Relaxed structures from a DFT study of a Ga dangling bond (backed by three As) near the interface of Al2O3 on In0.5Ga0.5As(110)

They can include metastable forms and reference structures, such as a clean host or a free molecule. Learned potentials proposed many of the starting structures, and made any amorphous part.

A periodic cell (Al60As54Ga30H3In24O90, charge -1), relaxed in r2SCAN:
261
Lattice="11.849 0 0 0 12.4576 0 0.4713 -0.3127 30.4117" pbc="T T T"
As 1.685 4.144 0.023
Ga 3.422 6.225 0.038
As 1.648 8.275 0.11
As 7.341 8.282 0.187
As 1.62 0.013 0.289
As 7.797 4.164 0.439
Ga 9.051 1.926 0.67
Ga 8.876 6.475 0.673
Ga 8.918 10.041 0.746
Ga 2.718 2.131 0.822
Ga 2.681 10.32 0.776
As 7.707 12.302 0.799
H 8.513 12.315 2.082
In 0.257 4.151 2.239
In 0.317 8.239 2.353
In 6.082 4.215 2.501
As 4.378 6.176 2.477
As 10.462 6.22 2.531
In 6.015 8.199 2.465
In 0.14 12.383 2.466
As 4.431 2.146 2.586
As 10.483 2.071 2.634
As 10.448 10.246 2.642
As 4.379 10.272 2.568
In 5.807 12.418 2.678
As 1.694 4.143 4.513
As 1.723 -0.043 4.593
Ga 8.992 2.026 4.638
As 7.664 4.121 4.604
Ga 3.163 6.171 4.607
Ga 9.047 6.199 4.606
As 1.744 8.227 4.577
As 7.635 8.252 4.563
Ga 8.985 10.332 4.64
As 7.581 -0.042 4.652
Ga 3.054 2.076 4.658
Ga 3.063 10.319 4.655
In 0.126 4.107 6.616
In 0.122 8.258 6.631
In 0.126 -0.039 6.668
As 4.44 2.049 6.732
As 10.368 2.03 6.709
In 6.068 4.114 6.696
As 4.455 6.172 6.723
As 10.375 6.182 6.702
In 6.06 8.24 6.667
As 4.46 10.326 6.699
As 10.37 10.342 6.693
In 6.034 -0.034 6.76
As 1.693 4.11 8.748
As 1.702 8.258 8.739
Ga 3.08 10.327 8.742
As 1.718 -0.045 8.763
As 7.651 -0.039 8.824
Ga 3.069 2.046 8.8
Ga 9.025 2.032 8.797
As 7.655 4.1 8.797
Ga 3.074 6.181 8.762
Ga 9.022 6.18 8.786
As 7.662 8.256 8.759
Ga 9.018 10.341 8.761
As 4.457 6.17 10.814
In 6.059 8.238 10.834
In 11.978 8.262 10.839
As 4.48 10.327 10.779
As 10.364 10.339 10.833
In 6.04 -0.027 10.897
In 11.982 -0.043 10.852
As 4.434 2.034 10.892
As 10.371 2.031 10.891
In 6.056 4.097 10.88
In 11.986 4.094 10.865
As 10.382 6.173 10.879
Ga 3.165 10.323 12.847
Ga 8.922 10.358 12.842
As 1.764 -0.084 12.921
As 1.765 4.095 12.943
Ga 3.118 6.174 12.869
As 7.62 8.233 12.946
As 1.76 8.259 12.897
As 7.591 -0.008 13.008
Ga 3.118 2.01 13.005
Ga 8.989 2.034 12.965
As 7.612 4.113 13.007
Ga 9.005 6.175 12.951
In 11.862 -0.11 14.865
In 11.956 8.329 14.938
As 10.27 10.293 14.857
As 4.58 10.393 14.867
As 10.458 2.049 14.982
In 12.05 4.101 15.038
As 4.386 6.165 14.984
As 10.439 6.174 14.999
In 6.011 8.217 15.036
In 6.012 4.086 15.122
As 4.456 2 15.155
In 6.241 -0.004 15.305
Ga 2.623 6.458 16.694
Ga 3.037 10.326 16.738
As 1.611 -0.085 16.933
Ga 8.925 10.27 16.924
Ga 2.806 2.034 17.024
As 7.925 3.841 16.991
Ga 9.026 6.029 17.014
As 1.397 8.495 17.147
As 7.577 8.065 17.174
Ga 9.597 1.782 17.309
As 1.504 4.263 17.326
As 7.816 -0.014 17.443
H 4.006 10.455 17.983
H 7.163 3.99 18.294
O 3.588 6.627 18.339
O 10.331 9.98 18.289
O 10.821 2.811 18.468
O 3.403 1.438 18.912
O 9.979 5.534 18.873
O 10.469 0.476 19.05
Al 11.346 4.429 19.11
O 4.981 4.05 19.152
Al 10.981 11.333 19.211
Al 2.104 0.132 19.3
Al 3.788 5.268 19.413
Al 3.861 7.831 19.591
Al 7.04 8.424 19.624
O 5.161 9.011 19.582
Al 9.74 9.088 19.725
O 8.046 9.856 19.685
O 0.789 11.169 19.74
O 8.764 7.645 19.893
Al 11.169 1.81 19.979
Al 4.021 2.667 20.01
O 6.266 11.549 20.075
O 2.773 4.067 20.247
O 1.108 1.35 20.29
Al 9.003 6.01 20.271
Al 4.853 10.598 20.335
O 3.196 11.263 20.255
O 5.936 2.281 20.426
Al 6.242 3.998 20.411
O 0.708 5.683 20.421
O 2.295 8.349 20.359
O 4.518 6.483 20.538
Al 1.881 10.092 20.546
O 7.348 5.37 20.55
O 11.291 8.53 20.66
Al 6.311 0.656 20.775
O 10.943 3.592 20.758
O 10.066 10.727 20.766
Al 8.096 11.179 20.77
Al 0.784 7.377 20.908
O 8.043 0.505 21.121
O 6.69 7.929 21.398
Al 1.656 4.594 21.513
Al 5.932 6.303 21.624
O 10.668 1.175 21.705
O 3.544 2.133 21.696
Al 1.853 1.77 21.824
O 5.442 4.483 21.932
O 9.828 5.909 21.892
Al 11.176 9.934 21.978
O 5.229 0.391 22.085
O 4.969 10.164 22.107
Al 9.008 1.386 22.247
O 1.185 9.948 22.163
Al 10.215 4.176 22.272
O 7.754 10.461 22.398
O 1.131 3.186 22.547
O 8.742 3.12 22.62
Al 6.447 9.236 22.558
O 2.621 5.425 22.728
O 0.564 7.06 22.717
O 1.411 0.476 22.979
Al 4.815 1.951 23.021
Al 10.626 7.129 23.026
Al 11.463 0.404 23.082
O 5.192 6.578 23.192
O 10.412 8.859 23.175
Al 4.746 11.582 23.248
O 11.026 11.221 23.3
Al 4.318 5.011 23.361
O 8.937 0.414 23.726
Al 1.961 9.646 23.731
O 11.125 4.361 23.762
O 2.886 8.162 23.832
O 6.445 1.94 23.9
Al 1.958 6.601 23.932
Al 7.951 11.362 23.957
Al 7.588 3.276 24.124
O 4.27 3.399 24.068
O 4.084 0.706 24.172
O 6.126 8.723 24.191
O 3.207 10.869 24.152
O 6.253 11.663 24.188
O 11.177 1.537 24.397
Al 0.467 2.976 24.355
Al 4.518 7.635 24.425
Al 2.34 0.545 24.511
O 6.932 4.744 24.648
O 10.124 6.701 24.647
Al 10.705 10.014 24.6
O 3.585 6.009 24.923
O 0.684 9.656 24.914
O 2.064 2.219 24.969
O 8.849 10.239 24.956
Al 5.984 0.623 25.3
Al 9.492 1.254 25.253
Al 11.233 5.315 25.304
O 8.813 2.898 25.361
O 0.895 6.39 25.398
Al 3.682 2.784 25.61
O 12.105 3.829 25.913
Al 6.545 8.505 25.912
O 7.715 0.442 25.971
Al 3.328 11.022 25.998
O 2.041 -0.223 26.057
O 7.519 7.009 26.076
O 4.812 8.174 26.141
Al 9.27 7.028 26.179
O 5.015 1.797 26.348
Al 6.851 5.306 26.281
O 4.945 11.478 26.302
O 10.762 10.324 26.362
Al 3.764 5.598 26.663
O 2.979 3.977 26.767
O 10.178 5.633 26.783
O 2.516 9.703 26.832
Al 0.643 9.947 26.775
Al 8.98 10.094 26.793
O 10.068 1.399 26.904
O 7.132 9.819 26.928
O 5.366 5.423 27.058
Al 1.166 6.828 27.147
Al 8.98 3.049 27.168
O 9.446 8.371 27.3
Al 1.322 3.665 27.361
O 2.884 6.964 27.418
O 7.729 4.312 27.482
Al 3.725 8.561 27.547
O 12.127 8.282 27.573
Al 7.929 0.342 27.742
Al 5.762 10.741 27.699
O 0.932 1.933 27.814
Al 1.752 0.292 27.866
O 0.719 5.301 27.967
O 0.483 11.434 27.971
O 9.073 11.459 27.987
Al 4.964 1.212 28.098
O 3.408 0.521 28.225
O 6.286 -0.119 28.306
Al 11.082 1.84 28.263
O 8.021 1.998 28.277
O 10.402 3.496 28.323
Al 10.84 5.206 28.379
O 4.733 9.6 28.48
Al 10.664 8.255 28.646
Al 10.716 11.473 28.812
Al 6.938 3.338 28.864
O 5.418 2.581 29.03
O 10.493 6.609 29.366
O 10.686 0.696 29.519
O 10.568 9.812 29.507

A periodic cell (Al60As54Ga30H3In24O90, charge -1), relaxed in r2SCAN:
261
Lattice="11.849 0 0 0 12.4576 0 0.4713 -0.3127 30.4117" pbc="T T T"
As 7.303 8.33 0.146
As 1.599 0.05 0.302
As 7.784 4.152 0.434
Ga 9.08 1.933 0.691
Ga 8.789 6.489 0.667
Ga 8.936 10.031 0.749
Ga 2.767 2.127 0.811
Ga 2.746 10.402 0.77
As 7.744 12.305 0.815
Ga 2.293 6.246 1.241
H 8.558 12.304 2.092
In 0.318 4.328 2.23
In 0.374 8.097 2.336
In 6.024 8.271 2.446
In 6.092 4.19 2.495
As 4.43 6.202 2.544
As 10.331 6.244 2.535
In 0.122 12.392 2.477
As 10.547 2.142 2.622
As 4.428 2.151 2.605
As 10.5 10.192 2.625
As 4.38 10.321 2.595
In 5.845 -0.014 2.688
As 1.707 4.146 4.524
As 1.714 -0.029 4.595
As 7.624 -0.022 4.648
Ga 9.023 2.06 4.609
As 7.631 4.119 4.622
Ga 3.155 6.182 4.648
Ga 8.966 6.215 4.61
As 1.763 8.253 4.587
As 7.601 8.294 4.576
Ga 9.012 10.335 4.617
Ga 3.051 2.077 4.684
Ga 3.063 10.349 4.687
In 0.116 4.126 6.614
In 0.115 8.268 6.624
In 0.125 -0.021 6.673
As 4.443 2.041 6.75
As 10.366 2.046 6.704
In 6.056 4.107 6.72
As 4.469 6.187 6.738
As 10.355 6.198 6.682
In 6.048 8.275 6.684
As 4.47 10.366 6.719
As 10.373 10.356 6.689
In 6.073 -0.015 6.763
As 1.692 4.121 8.745
As 1.701 8.271 8.733
As 1.709 -0.034 8.773
As 7.669 -0.026 8.835
Ga 9.032 2.047 8.799
Ga 3.066 2.051 8.808
As 7.661 4.113 8.804
Ga 3.068 6.193 8.762
Ga 9.03 6.191 8.782
As 7.665 8.266 8.761
Ga 3.078 10.346 8.752
Ga 9.024 10.348 8.76
As 4.458 6.178 10.809
In 6.061 8.247 10.834
In 11.984 8.271 10.839
As 4.481 10.335 10.784
As 10.366 10.343 10.834
In 6.042 -0.019 10.897
In 11.976 -0.035 10.861
As 4.435 2.042 10.897
As 10.375 2.045 10.893
In 6.058 4.104 10.883
In 11.991 4.107 10.867
As 10.386 6.184 10.88
Ga 8.922 10.362 12.841
As 1.765 -0.078 12.925
As 1.769 4.101 12.944
Ga 3.119 6.181 12.865
As 7.62 8.238 12.946
As 1.765 8.267 12.898
Ga 3.169 10.33 12.853
As 7.594 -0.001 13.008
Ga 3.121 2.014 13.009
Ga 8.99 2.042 12.964
As 7.613 4.12 13.01
Ga 9.008 6.181 12.951
In 11.862 -0.106 14.867
In 11.959 8.334 14.938
As 10.271 10.296 14.856
As 4.585 10.399 14.87
As 10.461 2.054 14.979
In 12.052 4.106 15.038
As 4.387 6.17 14.979
As 10.443 6.18 14.999
In 6.013 8.221 15.037
In 6.011 4.09 15.123
As 4.457 2.003 15.159
In 6.245 0.001 15.306
Ga 2.624 6.459 16.69
Ga 3.041 10.33 16.741
As 1.611 -0.085 16.934
Ga 8.927 10.273 16.924
Ga 2.807 2.034 17.025
As 7.927 3.846 16.99
Ga 9.031 6.033 17.013
As 1.402 8.498 17.148
As 7.579 8.067 17.172
Ga 9.596 1.79 17.304
As 1.506 4.264 17.327
As 7.82 -0.009 17.444
H 4.01 10.463 17.986
H 7.17 3.992 18.296
O 3.594 6.625 18.333
O 10.334 9.979 18.287
O 10.822 2.812 18.468
O 3.403 1.436 18.912
O 9.983 5.536 18.872
O 10.468 0.474 19.052
Al 11.348 4.429 19.113
O 4.984 4.046 19.151
Al 10.983 11.333 19.211
Al 2.104 0.13 19.301
Al 3.791 5.265 19.407
Al 3.864 7.828 19.587
Al 7.043 8.425 19.621
O 5.163 9.008 19.579
Al 9.743 9.087 19.723
O 8.05 9.857 19.681
O 0.79 11.167 19.742
O 8.766 7.645 19.892
Al 11.165 1.809 19.979
Al 4.022 2.665 20.009
O 6.267 11.544 20.072
O 2.777 4.067 20.246
O 1.105 1.35 20.288
Al 9.005 6.01 20.27
Al 4.854 10.594 20.334
O 3.197 11.26 20.256
O 5.935 2.278 20.43
Al 6.246 3.995 20.41
O 0.71 5.678 20.422
O 2.298 8.345 20.357
O 7.35 5.369 20.545
O 4.519 6.479 20.532
Al 1.883 10.088 20.545
O 11.295 8.527 20.659
Al 6.309 0.652 20.773
O 10.935 3.591 20.758
O 10.07 10.724 20.766
Al 8.097 11.177 20.768
Al 0.787 7.373 20.907
O 8.04 0.504 21.12
O 6.693 7.929 21.395
Al 1.664 4.593 21.515
Al 5.934 6.304 21.618
O 10.661 1.18 21.705
O 3.541 2.127 21.691
Al 1.85 1.767 21.823
O 5.452 4.483 21.934
O 9.828 5.908 21.894
Al 11.18 9.931 21.977
O 5.223 0.382 22.079
O 4.969 10.156 22.105
Al 9 1.393 22.246
O 1.189 9.941 22.163
Al 10.211 4.174 22.274
O 7.757 10.457 22.394
O 1.132 3.185 22.546
O 8.731 3.127 22.626
Al 6.45 9.232 22.559
O 2.63 5.421 22.732
O 0.568 7.053 22.717
O 1.406 0.473 22.975
Al 4.812 1.941 23.015
Al 10.63 7.126 23.026
Al 11.457 0.404 23.078
O 5.196 6.581 23.185
O 10.418 8.855 23.175
Al 4.745 11.575 23.244
O 11.03 11.218 23.298
Al 4.333 5.007 23.364
O 8.937 0.414 23.72
Al 1.964 9.639 23.731
O 11.125 4.357 23.763
O 2.888 8.153 23.835
O 6.441 1.931 23.894
Al 1.961 6.595 23.93
Al 7.954 11.361 23.951
Al 7.567 3.277 24.134
O 4.264 3.389 24.058
O 4.08 0.699 24.168
O 6.13 8.719 24.194
O 3.209 10.862 24.152
O 6.255 11.658 24.178
O 11.173 1.538 24.392
Al 0.468 2.972 24.354
Al 4.522 7.634 24.424
Al 2.335 0.533 24.506
O 10.125 6.694 24.646
Al 10.712 10.011 24.598
O 6.869 4.719 24.689
O 3.61 5.999 24.924
O 0.687 9.648 24.913
O 8.86 10.244 24.949
O 2.06 2.208 24.966
Al 9.488 1.257 25.245
Al 5.979 0.611 25.298
Al 11.237 5.309 25.305
O 8.806 2.902 25.36
O 0.904 6.381 25.4
Al 3.678 2.771 25.598
O 12.111 3.824 25.914
Al 6.538 8.496 25.918
O 7.716 0.439 25.963
Al 3.333 11.019 26.002
O 2.037 -0.233 26.054
O 7.509 6.994 26.081
O 4.805 8.168 26.144
Al 9.262 7.013 26.173
O 5.013 1.791 26.342
Al 6.826 5.3 26.319
O 4.953 11.48 26.29
O 10.768 10.314 26.362
Al 3.776 5.592 26.66
O 2.988 3.973 26.752
O 10.169 5.617 26.778
O 2.518 9.696 26.83
Al 0.648 9.937 26.775
Al 8.985 10.089 26.782
O 10.072 1.403 26.892
O 7.141 9.817 26.912
O 5.362 5.449 27.145
Al 8.984 3.046 27.166
Al 1.175 6.817 27.151
O 9.442 8.362 27.286
Al 1.333 3.661 27.361
O 2.893 6.942 27.43
O 7.725 4.299 27.495
O 12.127 8.268 27.572
Al 3.715 8.557 27.569
Al 7.935 0.333 27.733
Al 5.775 10.739 27.684
O 0.937 1.928 27.817
Al 1.754 0.281 27.869
O 0.713 5.294 27.97
O 0.489 11.421 27.973
O 9.079 11.452 27.98
Al 4.961 1.198 28.09
O 3.415 0.485 28.213
O 6.293 -0.123 28.299
Al 11.083 1.833 28.255
O 8.035 1.983 28.274
O 10.404 3.49 28.329
Al 10.832 5.204 28.378
O 4.763 9.592 28.463
Al 10.654 8.246 28.631
Al 10.72 11.464 28.808
Al 6.946 3.303 28.865
O 5.417 2.567 29.02
O 10.475 6.607 29.361
O 10.695 0.688 29.511
O 10.571 9.799 29.498
As 2.207 3.784 30.339
As 2.188 8.089 30.407

A periodic cell (Al60As54Ga30H3In24O90, net moment 1 μB), relaxed in r2SCAN:
261
Lattice="11.849 0 0 0 12.4576 0 0.4713 -0.3127 30.4117" pbc="T T T"
As 1.661 4.106 0.1
As 1.628 8.271 0.148
As 7.358 8.267 0.173
As 1.631 12.445 0.3
As 7.821 4.149 0.435
Ga 3.073 6.198 0.465
Ga 9.075 1.906 0.649
Ga 8.897 6.463 0.663
Ga 8.933 10.037 0.724
Ga 2.735 10.319 0.813
As 7.724 12.289 0.795
Ga 2.762 2.09 0.864
H 8.532 12.302 2.077
In 0.24 4.127 2.334
In 0.29 8.227 2.422
In 6.125 4.163 2.498
As 10.454 6.202 2.544
In 6.066 8.221 2.463
In 0.17 12.362 2.49
As 10.49 2.035 2.63
As 4.457 2.122 2.619
As 4.449 6.167 2.552
As 10.447 10.244 2.634
As 4.407 10.261 2.599
In 5.845 12.402 2.695
Ga 9.006 2.015 4.649
As 1.705 4.122 4.559
As 7.672 4.107 4.617
Ga 9.05 6.184 4.625
As 1.752 8.217 4.605
As 7.644 8.238 4.578
As 1.735 12.398 4.617
Ga 3.069 2.055 4.692
Ga 3.145 6.156 4.654
Ga 3.076 10.308 4.687
Ga 8.999 10.315 4.652
As 7.604 12.4 4.666
In 0.131 -0.053 6.691
As 10.374 2.015 6.716
In 0.125 4.094 6.659
In 6.075 4.095 6.714
As 4.468 6.159 6.734
As 10.378 6.168 6.712
In 0.123 8.243 6.663
In 6.067 8.231 6.686
As 4.472 10.315 6.716
As 10.378 10.328 6.7
In 6.048 -0.048 6.776
As 4.451 2.031 6.751
As 1.722 -0.057 8.777
As 7.658 -0.051 8.835
Ga 3.072 2.031 8.819
Ga 9.027 2.019 8.808
As 1.7 4.097 8.769
As 7.66 4.088 8.806
Ga 3.075 6.169 8.774
Ga 9.024 6.168 8.8
As 1.709 8.247 8.754
As 7.666 8.244 8.769
Ga 3.083 10.318 8.76
Ga 9.021 10.329 8.772
As 4.46 6.159 10.815
In 6.059 8.228 10.843
As 4.483 10.316 10.786
As 10.366 10.328 10.836
In 11.98 -0.054 10.865
In 6.04 -0.038 10.907
As 4.437 2.023 10.899
As 10.371 2.02 10.894
In 6.056 4.085 10.89
In 11.984 4.083 10.884
As 10.384 6.163 10.884
In 11.978 8.252 10.853
Ga 8.918 10.35 12.843
As 1.765 -0.092 12.924
As 1.766 4.087 12.95
Ga 3.115 6.167 12.87
As 7.619 8.225 12.948
As 1.761 8.251 12.902
Ga 3.162 10.316 12.854
As 7.591 -0.017 13.012
Ga 3.116 2.001 13.012
Ga 8.985 2.027 12.969
As 7.61 4.105 13.01
Ga 9.001 6.166 12.954
In 11.857 -0.116 14.863
In 11.948 8.323 14.937
As 10.268 10.288 14.852
As 4.575 10.387 14.869
As 10.457 2.044 14.975
In 12.045 4.097 15.041
As 4.382 6.161 14.98
As 10.435 6.168 14.994
In 6.005 8.213 15.036
In 6.005 4.081 15.125
As 4.453 1.994 15.153
In 6.234 -0.01 15.306
Ga 2.616 6.461 16.686
Ga 3.025 10.321 16.736
As 1.607 -0.086 16.924
Ga 8.921 10.271 16.917
Ga 2.8 2.034 17.017
As 7.921 3.84 16.985
Ga 9.02 6.03 17.006
As 1.386 8.493 17.146
As 7.575 8.068 17.164
Ga 9.588 1.779 17.298
As 1.503 4.264 17.325
As 7.812 -0.016 17.438
H 3.991 10.448 17.984
H 7.165 3.982 18.291
O 3.588 6.636 18.326
O 10.329 9.984 18.28
O 10.811 2.814 18.451
O 3.398 1.443 18.901
O 9.976 5.542 18.854
O 10.46 0.48 19.037
O 4.979 4.057 19.139
Al 11.338 4.43 19.089
Al 10.979 11.34 19.198
Al 2.1 0.137 19.289
Al 3.787 5.275 19.398
Al 3.859 7.839 19.579
Al 7.037 8.434 19.609
O 5.16 9.018 19.574
Al 9.737 9.096 19.716
O 8.044 9.865 19.679
O 0.786 11.175 19.732
O 8.761 7.654 19.874
Al 11.159 1.816 19.962
Al 4.02 2.674 19.995
O 6.262 11.555 20.066
O 2.776 4.075 20.239
O 1.099 1.357 20.274
Al 8.998 6.02 20.25
Al 4.85 10.604 20.325
O 3.194 11.273 20.252
O 5.93 2.288 20.419
Al 6.242 4.005 20.395
O 0.71 5.694 20.418
O 2.294 8.359 20.352
O 7.345 5.379 20.533
O 4.514 6.488 20.526
Al 1.879 10.101 20.537
O 10.931 3.6 20.739
O 11.283 8.535 20.662
Al 6.307 0.663 20.761
O 10.065 10.737 20.758
Al 8.096 11.19 20.759
Al 0.783 7.387 20.898
O 8.038 0.517 21.11
O 6.693 7.938 21.385
Al 1.661 4.607 21.502
Al 5.934 6.313 21.604
O 10.658 1.189 21.692
O 3.542 2.134 21.68
Al 1.85 1.778 21.801
O 5.45 4.49 21.924
O 9.82 5.925 21.875
Al 11.171 9.945 21.97
O 5.234 0.399 22.081
O 4.97 10.171 22.1
Al 8.998 1.403 22.236
Al 10.202 4.191 22.247
O 1.18 9.958 22.154
O 7.753 10.474 22.39
O 1.133 3.194 22.531
Al 6.45 9.244 22.542
O 8.729 3.139 22.615
O 2.623 5.431 22.728
O 0.564 7.073 22.712
O 1.407 0.491 22.965
Al 4.814 1.959 23.001
Al 10.622 7.145 23.004
Al 11.457 0.415 23.062
O 5.194 6.59 23.173
O 10.411 8.873 23.175
Al 4.75 11.59 23.237
Al 4.328 5.019 23.349
O 11.024 11.234 23.296
O 8.927 0.429 23.716
O 11.122 4.378 23.731
Al 1.957 9.653 23.716
O 2.886 8.171 23.829
O 6.441 1.952 23.894
Al 1.957 6.612 23.917
Al 7.948 11.373 23.945
O 4.264 3.404 24.049
Al 7.573 3.296 24.122
O 3.203 10.88 24.136
O 4.081 0.722 24.166
O 6.134 8.731 24.179
O 6.248 11.672 24.191
Al 0.46 2.988 24.312
O 11.171 1.552 24.375
Al 4.524 7.646 24.404
Al 2.336 0.558 24.492
O 10.118 6.709 24.627
Al 10.706 10.028 24.595
O 6.878 4.736 24.683
O 3.607 6.019 24.921
O 0.686 9.669 24.909
O 2.053 2.23 24.968
O 8.851 10.259 24.955
Al 9.492 1.272 25.233
Al 5.99 0.648 25.282
Al 11.227 5.331 25.271
O 8.809 2.917 25.352
O 0.902 6.393 25.392
Al 3.685 2.782 25.586
O 12.087 3.838 25.871
Al 6.548 8.514 25.898
O 2.047 -0.209 26.044
O 7.711 0.461 25.967
Al 3.323 11.023 25.973
O 7.513 7.011 26.074
O 4.814 8.184 26.124
Al 9.265 7.03 26.161
O 5.015 1.804 26.344
Al 6.83 5.316 26.312
O 4.929 11.474 26.31
O 10.765 10.322 26.367
O 2.991 3.985 26.746
Al 3.779 5.609 26.653
O 10.189 5.645 26.767
O 2.515 9.708 26.824
Al 0.647 9.947 26.765
Al 8.977 10.1 26.785
O 10.08 1.414 26.882
O 7.129 9.823 26.926
O 5.365 5.465 27.136
Al 1.176 6.82 27.14
Al 8.979 3.052 27.156
Al 1.32 3.668 27.272
O 9.444 8.371 27.286
O 2.894 6.964 27.434
O 7.727 4.311 27.491
Al 3.731 8.567 27.52
O 12.141 8.277 27.577
Al 7.917 0.34 27.733
Al 5.753 10.738 27.698
Al 1.755 0.315 27.825
O 0.939 1.967 27.816
O 0.737 5.277 27.954
O 0.493 11.453 27.96
O 9.072 11.466 27.981
Al 4.959 1.219 28.093
O 3.392 0.558 28.242
Al 11.082 1.852 28.243
O 6.278 -0.118 28.306
O 8.036 1.991 28.275
O 10.4 3.503 28.316
Al 10.851 5.207 28.356
O 4.732 9.585 28.485
Al 10.66 8.253 28.622
Al 10.721 11.479 28.788
Al 6.953 3.322 28.865
O 5.425 2.583 29.034
O 10.51 6.606 29.354
O 10.698 0.705 29.504
O 10.581 9.812 29.49
